Relaxed structures: amorphous Hf49Ti23Zr16Sc12 oxide

A learned potential made each cell by melting and quenching, and DFT then relaxed it at 0 K.

A cell of the glass, with its volume free (Hf17O66Sc4Ti8Zr5), relaxed in r2SCAN+rVV10:
100
Lattice="10.6939 0 0 0 10.6939 0 0 0 10.6939" pbc="T T T"
O 5.217 0.476 0
O 9.88 4.424 0.186
O 9.031 0.071 0.416
O 6.659 6.132 0.51
O 1.983 7.458 0.73
O 5.036 8.179 0.677
O 1.391 10.177 0.712
Zr 7.954 4.405 0.914
O 0.418 2.159 1.159
Ti 4.339 3.743 1.181
O 4.056 5.61 1.426
Hf 6.037 9.764 1.388
O 3.389 2.088 1.522
O 2.027 4.428 1.62
O 8.487 2.635 1.672
O 6.003 3.514 1.725
Zr 10.301 0.352 1.813
O 7.693 8.541 1.768
Hf 9.381 7.668 1.924
O 3.766 10.232 1.967
Sc 5.522 6.906 2.173
O 8.583 5.814 2.312
Zr 2.217 8.899 2.313
O 0.004 9.104 2.524
O 6.159 0.653 2.619
Hf 1.514 2.791 2.728
Ti 2.526 5.929 2.838
O 3.554 7.425 2.932
O 0.916 6.733 3.12
Hf 7.455 2.078 3.228
O 1.254 0.757 3.309
Hf 4.269 1.16 3.294
O 8.963 0.525 3.397
O 5.802 8.741 3.506
O 5.896 5.758 3.845
O 3.044 2.634 4.007
O 8.187 3.834 4.144
O 9.215 7.489 4.067
O 5.636 2.411 4.266
O 0.517 3.446 4.306
Hf 7.935 5.871 4.28
O 1.899 8.866 4.324
O 3.144 5.119 4.358
Ti 0.292 7.827 4.648
O 3.647 0.117 4.848
Ti 8.987 0.067 5.236
Hf 1.471 10.645 5.199
O 7.92 1.679 5.294
Zr 5.91 8.921 5.436
O 10.459 9.545 5.385
Hf 9.595 3.313 5.62
Hf 4.708 5.818 5.567
Hf 2.391 3.527 5.773
O 9.109 5.355 5.847
O 6.894 7.034 5.812
O 7.752 9.644 5.781
O 0.739 6.954 6.112
O 4.308 7.688 6.081
O 10.233 1.237 6.178
Hf 6.212 2.469 6.192
O 1.95 1.586 6.474
O 4.124 2.576 6.497
O 5.604 0.325 6.557
O 5.83 4.46 6.557
Ti 3.728 0.745 6.81
O 0.595 3.868 6.804
O 3.031 5.14 6.857
O 2.456 9.928 6.951
O 8.193 3.275 7.183
Zr 8.198 6.349 7.465
Hf 0.929 5.681 7.676
Sc 3.417 8.295 7.898
Sc 0.684 1.085 8.11
O 5.327 8.932 8.223
O 6.166 2.203 8.287
O 9.846 5.885 8.41
O 8.031 0.49 8.541
O 8.012 8.041 8.514
O 3.956 0.751 8.613
O 6.661 5.849 8.57
Ti 8.177 2.393 8.739
Sc 5.624 4.173 8.704
Hf 5.947 0.096 8.806
O 1.768 7.247 8.833
O 0.144 9.914 8.845
O 10.048 2.389 9.056
O 4.28 6.683 9.185
O 1.539 4.672 9.489
O 1.781 1.756 9.636
O 2.869 9.399 9.631
Hf 8.934 9.534 9.559
Hf 6.138 7.504 9.713
O 7.378 3.647 9.803
Ti 1.182 8.706 10.014
O 4.173 4.029 10.108
O 6.916 9.458 10.191
Ti 0.435 3.321 10.314
Hf 2.871 5.938 10.34
Hf 3.132 0.532 10.568
O 10.066 8.156 10.68

A cell of the glass, with its volume free (Hf17O68Sc4Ti8Zr6), relaxed in r2SCAN+rVV10:
103
Lattice="10.7774 0 0 0 10.7774 0 0 0 10.7774" pbc="T T T"
O 1.451 1.704 0.038
O 5.499 9.499 0.077
O 6.887 4.376 0.181
Hf 2.849 0.289 0.421
Ti 9.641 7.67 0.411
Ti 7.094 10.172 0.493
O 7.002 1.272 0.601
O 1.54 4.072 0.556
O 2.602 6.687 0.653
Hf 4.583 7.634 0.68
O 8.148 8.584 0.762
O 4.895 5.724 0.88
O 0.587 8.604 0.924
O 3.097 9.139 1.012
O 9.799 3.654 1.168
O 10.637 6.081 1.327
Hf 3.345 4.66 1.549
O 5.084 3.344 1.848
O 9.985 0.914 1.946
Zr 0.747 2.451 1.854
O 4.196 0.517 2.078
Hf 6.455 5.208 2.104
O 5.983 7.491 2.214
O 1.648 0.298 2.263
O 8.247 6.28 2.266
Hf 1.393 7.219 2.288
O 7.454 10.208 2.431
Sc 7.999 1.435 2.517
O 2.636 2.895 2.609
Ti 9.542 4.902 2.644
Ti 0.008 10.135 2.595
O 9.804 8.457 2.783
O 3.51 7.674 2.865
O 2.145 5.496 2.999
O 7.839 3.917 3.11
Zr 7.736 8.224 3.059
Hf 3.339 9.782 3.172
O 4.76 5.306 3.277
O 6.293 1.785 3.507
Zr 4.343 2.134 3.532
O 0.054 3.738 3.509
O 1.425 8.829 3.595
O 10.49 6.297 3.903
Ti 4.826 6.968 4.018
O 5.033 9.068 4.276
O 10.384 10.343 4.329
O 8.676 1.657 4.402
O 6.68 6.676 4.443
O 3.661 0.505 4.598
Zr 1.227 5.037 4.703
Hf 10.568 8.21 4.97
O 8.473 8.266 5.046
Hf 7.14 2.829 5.064
O 5.185 3.45 5.251
O 2.546 3.711 5.612
O 4.138 6.271 5.603
O 1.427 6.941 5.671
O 8.305 4.65 5.808
Sc 9.602 0.68 5.851
Hf 4.854 10.228 5.947
O 6.115 1.065 6.025
Zr 7.666 6.565 6.167
O 3.03 9.408 6.343
O 0.221 4.569 6.485
O 10.661 9.623 6.69
O 10.533 2.182 6.836
Hf 4.305 4.478 6.784
O 9.744 7.141 6.833
O 8.068 2.365 6.873
O 5.354 8.281 6.862
O 2.025 1.193 6.958
Ti 1.6 2.891 7.05
Ti 9.39 3.671 7.072
Hf 3.41 7.537 7.104
O 8.308 10.514 7.052
O 6.129 5.325 7.532
Sc 0.764 6.228 7.591
Sc 1.651 10.158 7.565
O 2.826 5.682 7.67
Hf 6.862 0.96 7.91
Hf 9.143 8.89 7.933
O 3.32 3.136 8.007
O 7.563 7.585 8.013
O 1.596 8.074 7.992
O 5.239 10.528 8.024
O 9.067 4.388 8.705
Hf 5.896 8.697 8.805
O 6.336 2.614 8.883
O 0.948 3.619 8.86
O 3.909 7.978 9.218
O 7.517 10.041 9.342
Hf 7.206 5.531 9.372
O 0.683 6.36 9.606
O 10.103 8.656 9.615
O 2.028 10.135 9.556
Ti 2.55 3.011 9.785
Zr 1.804 8.13 10.029
O 6.18 7.082 10.068
O 3.976 1.553 10.184
Hf 10.557 4.75 10.326
O 8.904 6.217 10.282
O 3.912 4.002 10.378
Hf 5.612 2.673 10.717

A cell of the glass, with its volume free (Hf17O68Sc4Ti8Zr6), relaxed in r2SCAN+rVV10:
103
Lattice="10.7338 0 0 0 10.7338 0 0 0 10.7338" pbc="T T T"
O 2.521 3.551 0.046
O 3.326 6.464 0.043
Hf 4.445 2.787 0.089
Hf 1.556 1.622 0.172
Hf 4.648 8.195 0.243
Hf 1.487 5.506 0.307
O 3.506 1.048 0.635
O 10.297 1.897 0.561
O 7.96 3.381 0.559
Hf 6.953 5.511 1.046
O 6.199 7.318 1.031
Ti 9.597 3.715 1.128
O 8.26 0.219 1.234
O 1.142 0.09 1.485
O 0.72 6.966 1.492
O 3.23 8.884 1.501
O 8.948 5.561 1.596
O 5.414 9.831 1.862
O 0.932 4.325 1.993
O 10.04 9.011 2.046
O 5.048 2.683 2.057
Hf 1.384 8.842 2.186
Hf 10.04 0.544 2.317
Hf 4.402 0.838 2.459
O 9.402 2.683 2.733
Hf 9.714 7.067 2.682
Hf 7.29 9.883 2.721
O 6.565 4.745 2.816
O 2.607 1.977 2.963
O 7.836 7.845 3.133
Ti 2.137 3.773 3.261
O 6.286 0.951 3.547
Sc 4.21 8.701 3.493
O 2.461 7.666 3.598
O 3.552 4.757 3.7
O 8.808 10.518 3.809
Zr 6.07 3.271 3.931
O 5.207 7 3.854
O 1.258 9.862 3.928
O 0.036 1.233 4.16
O 3.761 10.646 4.168
O 9.88 5.231 4.258
O 10.53 7.707 4.428
O 6.114 9.306 4.47
Hf 9.877 3.207 4.573
Hf 1.973 1.042 4.719
O 1.242 3.333 4.736
Ti 6.849 7.518 4.74
O 7.803 3.006 5.049
O 4.692 2.108 5.158
O 7.606 5.839 5.189
Zr 3.954 6.146 5.181
Hf 1.559 8.37 5.351
Zr 5.733 0.303 5.584
O 5.289 4.507 5.647
O 1.92 6.152 5.648
Sc 9.693 10.674 5.619
O 3.603 8.355 5.68
O 8.252 8.302 5.812
Zr 9.604 6.48 5.856
O 7.778 0.463 6.11
O 9.852 1.997 6.33
O 1.267 10.412 6.264
O 5.657 6.959 6.448
O 2.484 1.872 6.516
Ti 6.729 5.389 6.798
Ti 8.142 2.155 6.868
O 0.396 7.681 6.948
Zr 4.229 2.971 7.03
O 4.16 10.706 7.146
O 10.508 5.191 7.207
O 6.102 1.827 7.277
O 6.167 9.539 7.323
Ti 1.599 5.77 7.445
O 7.925 4.001 7.482
O 8.124 6.555 7.541
O 9.642 9.723 7.499
Ti 2.356 0.408 7.715
O 3.211 6.808 7.747
Zr 4.282 8.544 7.697
O 2.818 4.4 7.772
Hf 7.976 8.659 7.862
O 5.553 4.407 8.136
O 2.262 9.285 8.358
Hf 0.262 8.763 8.723
Hf 5.647 0.416 8.798
O 4.011 1.947 8.828
O 8.454 1.924 8.826
Sc 9.551 5.823 9.016
O 1.393 1.089 9.068
Sc 4.251 5.683 9.11
O 5.295 7.361 9.132
O 0.937 6.554 9.249
O 9.305 7.823 9.295
Hf 7.147 3.532 9.365
O 7.485 10.177 9.368
O 4.576 9.712 9.63
O 7.778 5.378 9.845
O 10.222 10.236 10.002
Ti 8.796 0.509 10.133
O 6.149 1.845 10.165
O 10.511 4.519 10.377
O 5.471 4.516 10.652

A cell of the glass, with its volume free (Hf17O66Sc4Ti8Zr5), relaxed in r2SCAN+rVV10:
100
Lattice="10.67 0 0 0 10.67 0 0 0 10.67" pbc="T T T"
O 3.141 0.797 0.029
O 10.494 4.113 0.053
O 10.221 1.571 0.289
Ti 10.578 8.313 0.252
O 1.846 8.604 0.277
O 2.267 3.199 0.526
Hf 4.591 7.061 0.533
Hf 7.102 9.2 0.464
O 7.945 3.799 0.607
O 6.712 7.266 0.593
O 0.081 6.653 0.768
O 5.276 2.669 0.912
Hf 1.462 5.119 0.882
O 5.531 5.402 1.393
Zr 3.51 1.985 1.75
Hf 9.584 3.027 1.662
O 8.66 8.175 1.738
O 0.174 9.649 1.735
Sc 6.532 1.283 1.881
Ti 1.923 8.951 2.057
Hf 7.386 6.408 2.308
O 3.851 7.985 2.265
O 6.886 9.912 2.371
O 4.743 0.524 2.482
O 8.676 1.191 2.48
O 0.482 4.077 2.462
O 2.746 5.25 2.477
Zr 9.07 9.808 2.825
O 1.43 7.485 3.031
O 1.946 1.878 3.147
O 2.688 10.041 3.303
O 6.215 7.499 3.418
O 4.043 3.198 3.455
O 9.149 6.187 3.494
O 8.937 3.425 3.591
Hf 4.85 9.424 3.628
O 6.89 4.893 3.679
Ti 3.099 6.623 3.734
O 6.539 2.197 3.844
Zr 1.835 3.817 3.985
O 10.364 8.94 4.172
Ti 5.491 3.694 4.338
O 4.508 5.513 4.531
Hf 0.083 7.006 4.586
Hf 8.401 1.738 4.668
Ti 8.516 4.837 4.846
O 1.781 5.887 4.842
O 3.839 7.97 4.832
O 8.396 10.179 4.79
Hf 2.419 0.718 4.854
O 10.438 1.015 4.893
Ti 5.736 6.745 5.187
O 0.284 3.77 5.27
O 4.179 10.568 5.291
O 6.054 8.819 5.414
O 2.514 2.549 5.709
Ti 10.281 10.057 5.697
O 9.612 5.959 5.902
O 8.222 3.328 6.038
O 7.074 5.752 5.975
O 5.255 3.37 6.214
O 7.222 0.996 6.297
O 1.437 10.338 6.276
O 0.242 8.143 6.443
Hf 7.365 9.645 6.663
Sc 4.31 8.91 6.78
O 5.106 6.928 6.994
Hf 0.985 3.458 7.081
O 2.673 4.601 7.281
O 9.349 10.317 7.347
Hf 6.79 2.544 7.422
O 8.042 7.866 7.407
Ti 3.852 3.077 7.6
O 2.763 7.688 7.707
Zr 9.821 6.834 7.767
Sc 6.806 6.284 8.029
Hf 1.501 9.178 8.011
O 5.904 9.718 8.005
O 10.637 4.928 8.062
O 2.349 2.216 8.241
O 3.321 10.08 8.209
O 5.135 1.714 8.28
Sc 3.577 6.008 8.394
O 10.541 2.395 8.472
O 6.993 4.242 8.638
O 8.12 2.039 8.885
O 4.364 3.991 9.063
O 8.589 6.005 9.146
O 0.154 8.012 9.066
Hf 9.452 0.569 9.24
Zr 9.139 3.991 9.264
O 0.743 10.646 9.26
Hf 4.733 0.052 9.481
O 5.369 6.188 9.476
Hf 1.445 1.777 9.967
O 8.897 9.565 10.236
O 2.921 6.082 10.422
Hf 5.913 4.225 10.492
O 5.032 8.958 10.539
O 6.509 0.425 10.632

A cell of the glass, with its volume free (Hf17O68Sc4Ti8Zr6), relaxed in r2SCAN+rVV10:
103
Lattice="10.7201 0 0 0 10.7201 0 0 0 10.7201" pbc="T T T"
O 9.651 3.718 0.089
O 5.428 3.8 0.193
Sc 6.909 6.965 0.241
Hf 2.595 9.535 0.161
Hf 5.409 1.77 0.274
O 0.233 6.12 0.436
O 8.542 10.34 0.583
O 3.188 5.026 0.705
O 2.767 7.571 1.014
Zr 10.241 7.993 0.969
O 1.278 0.309 1.294
Ti 10.076 0.523 1.27
Hf 8.063 3.483 1.347
O 5.195 6.508 1.324
O 3.772 2.121 1.463
O 6.039 8.858 1.517
O 1.054 3.694 1.66
Hf 1.662 5.746 1.863
Hf 4.862 4.559 1.975
O 8.352 7.425 1.978
O 3.51 9.852 1.964
O 9.608 1.996 2.185
O 6.366 2.265 2.167
O 6.903 4.948 2.265
Hf 7.73 9.423 2.336
Zr 4.338 8.046 2.392
O 9.932 9.612 2.431
O 0.742 7.516 2.53
Hf 2.693 0.876 2.596
O 9.344 4.482 2.761
O 3.416 6.138 3.123
Ti 0.13 3.505 3.312
O 7.61 0.322 3.61
Zr 8.266 5.971 3.747
O 1.811 2.328 3.813
O 1.094 5.027 3.792
O 4.625 3.754 3.881
Sc 0.276 8.827 4.049
O 4.165 1.02 4.065
Zr 6.223 1.745 4.175
O 7.13 8.712 4.177
O 1.757 10.369 4.249
O 4.286 8.608 4.383
O 9.518 7.428 4.562
O 7.143 3.503 4.698
Ti 3.338 2.664 4.878
O 10.205 2.579 4.981
Zr 2.56 6.098 5.026
O 6.635 6.134 4.951
O 1.338 7.608 5.272
O 9.731 10.239 5.279
O 9.235 5.078 5.426
Ti 7.881 10.204 5.367
Sc 0.576 0.923 5.475
Hf 5.836 7.925 5.595
O 5.81 10.615 5.644
Zr 3.585 10.136 5.726
O 3.04 4.152 5.864
Hf 5.462 4.574 5.858
O 4.39 6.361 5.856
O 7.613 1.357 6.036
O 5.103 2.477 5.985
O 2.573 1.451 6.114
Hf 8.589 3.285 6.15
Hf 10.352 6.612 6.237
O 1.199 5.459 6.6
O 7.553 8.671 6.626
O 4.693 8.74 7.048
O 2.007 9.759 6.959
O 7.01 4.336 7.176
Ti 5.912 1.295 7.275
O 4.261 0.418 7.637
O 0.537 0.92 7.558
O 10.597 8.208 7.557
O 4.498 4.506 7.795
Hf 2.405 4.555 7.946
O 9.084 6.268 7.868
Ti 2.395 1.143 8.004
O 8.87 2.624 8.043
Hf 8.561 8.268 8.35
Ti 0.605 9.751 8.289
O 6.884 0.144 8.431
O 9.43 10.071 8.589
O 5.643 2.32 8.841
Hf 5.25 9.526 8.844
O 2.446 2.694 8.921
Hf 6.091 4.344 9.017
O 0.585 4.396 8.994
O 2.639 6.182 8.981
Hf 8.612 1.12 9.266
O 2.084 10.661 9.308
O 6.792 8.358 9.392
O 5.432 6.192 9.575
Hf 9.678 5.399 9.694
O 3.858 8.407 9.751
O 8.969 7.362 10.173
O 10.374 1.283 10.288
O 7.678 5.062 10.3
Ti 3.767 6.546 10.283
O 0.672 8.928 10.267
O 4.569 0.054 10.351
Sc 0.772 2.998 10.457
O 7.49 2.026 10.672

A cell of the glass, with its volume free (Hf17O66Sc4Ti8Zr5), relaxed in r2SCAN+rVV10:
100
Lattice="10.6704 0 0 0 10.6704 0 0 0 10.6704" pbc="T T T"
O 5.581 6.28 0.017
O 3.281 4.716 0.144
Sc 10.412 2.406 0.16
Sc 3.521 9.944 0.242
Ti 10.593 9.984 0.28
Hf 6.991 3.595 0.442
O 5.787 9.683 0.508
Hf 3.378 2.695 0.725
O 10.447 4.391 0.812
O 8.616 2.618 0.893
O 3.301 8.058 1.053
Zr 4.05 6.22 1.219
O 1.532 6.114 1.393
O 1.738 10.038 1.359
O 4.101 0.842 1.569
O 10.382 0.894 1.571
O 10.116 8.812 1.689
O 6.561 1.99 1.966
Hf 1.405 8.016 2.101
Hf 5.843 0.055 2.218
O 6.941 4.563 2.216
O 1.967 2.443 2.263
O 4.141 3.743 2.452
O 7.896 10.445 2.58
Hf 8.715 1.651 2.676
Hf 10.605 4.973 2.676
O 7.869 7.59 2.947
O 5.125 6.25 2.956
Sc 1.208 0.558 3.06
O 5.299 9.115 3.3
O 10.113 3.091 3.405
O 0.106 6.88 3.39
Hf 5.836 3.111 3.53
Ti 7.246 6.027 3.533
Hf 9.198 9.053 3.47
Ti 2.624 3.39 3.705
O 2.76 7.457 3.705
O 0.802 9.236 3.828
O 1.492 4.734 4.03
O 8.928 5.4 3.994
O 9.969 0.613 4.146
O 5.525 1.055 4.222
O 2.91 10.378 4.246
O 7.68 2.25 4.362
Ti 4.343 6.73 4.528
O 1.791 1.995 4.77
O 6.349 4.598 4.765
O 4.15 3.006 4.861
Ti 5.832 8.994 4.938
Ti 2.215 8.804 5.005
O 6.263 7.185 5.051
O 9.498 8.097 5.225
O 7.583 9.695 5.185
Hf 3.764 1.083 5.416
Hf 10.382 2.354 5.358
Hf 10.381 6.252 5.436
O 4.098 8.297 5.614
O 4.02 5.421 5.702
Hf 7.103 0.978 5.867
O 10.186 4.242 6.195
O 5.207 10.377 6.238
O 1.394 7.113 6.321
Ti 5.646 4.306 6.479
O 8.819 1.779 6.561
O 2.337 9.525 6.755
O 6.001 2.437 6.917
Zr 8.54 8.509 6.949
O 0.555 1.373 7.029
O 9.204 6.556 7.072
O 7.066 5.146 7.191
O 3.513 1.607 7.331
Sc 2.939 5.63 7.461
Ti 4.136 9.174 7.617
O 7.776 10.427 7.604
O 10.197 9.371 7.659
O 1.971 4.034 8.046
Zr 9.076 4.581 8.041
O 4.665 7.498 7.99
O 4.751 4.81 8.073
Hf 9.582 0.756 8.21
Hf 1.277 8.348 8.257
Zr 1.853 2.056 8.441
O 7.262 8.017 8.635
O 5.168 10.331 8.714
Hf 5.152 1.746 8.784
Hf 6.155 6.244 8.819
O 9.659 2.717 8.92
O 2.111 6.636 8.953
O 10.334 5.514 9.09
O 2.899 9.281 9.055
O 6.938 1.327 9.55
O 0.543 0.709 9.604
O 7.567 4.782 9.605
Hf 7.009 9.934 9.593
O 3.371 1.317 9.813
O 8.958 10.302 10.04
O 0.562 8.517 10.118
Zr 1.29 5.125 10.189
O 1.596 3.012 10.33
O 5.196 3.03 10.383
